Relaxed crystal structures

BiCrTeO6 (P-31c), relaxed in r2SCAN+U:
{"group": "P-31c", "cell": {"a": 5.179, "c": 9.971}, "sites": [["Bi", "2b", 0, 0, 0], ["Cr", "2c", "1/3", "2/3", 0.25], ["Te", "2d", "2/3", "1/3", 0.25], ["O", "12i", 0.008, 0.3732, 0.6426]]}

SrCrTeO6 (C2), relaxed in r2SCAN+U:
{"group": "C2", "cell": {"a": 5.183, "b": 8.76, "c": 5.395, "beta": 91.21}, "sites": [["Sr", "2a", 0, 0, 0], ["Cr", "2b", 0, 0.327, 0.5], ["Te", "2b", 0, 0.6693, 0.5], ["O", "4c", 0.1194, 0.5018, 0.6984], ["O", "4c", 0.1914, 0.1973, 0.7011], ["O", "4c", 0.1905, 0.8117, 0.7012]]}

LaCrSbO6 (C2), relaxed in r2SCAN+U:
{"group": "C2", "cell": {"a": 5.208, "b": 8.856, "c": 5.209, "beta": 91.25}, "sites": [["La", "2a", 0, 0, 0], ["Cr", "2b", 0, 0.332, 0.5], ["Sb", "2b", 0, 0.6738, 0.5], ["O", "4c", 0.1293, 0.503, 0.7057], ["O", "4c", 0.1821, 0.2004, 0.7094], ["O", "4c", 0.1927, 0.8209, 0.7121]]}

MnCrTeO6 (Pc), relaxed in r2SCAN+U:
{"group": "Pc", "cell": {"a": 4.59, "b": 4.594, "c": 10.035, "beta": 115.48}, "sites": [["Mn", "2a", 0, 0.2456, 0], ["Cr", "2a", 0.3339, 0.2608, 0.3308], ["Te", "2a", 0.6635, 0.2403, 0.6651], ["O", "2a", 0.0219, 0.4262, 0.8305], ["O", "2a", 0.3164, 0.0559, 0.5013], ["O", "2a", 0.3743, 0.4656, 0.1694], ["O", "2a", 0.6297, 0.0384, 0.8234], ["O", "2a", 0.6993, 0.4374, 0.5031], ["O", "2a", 0.968, 0.0622, 0.1633]]}
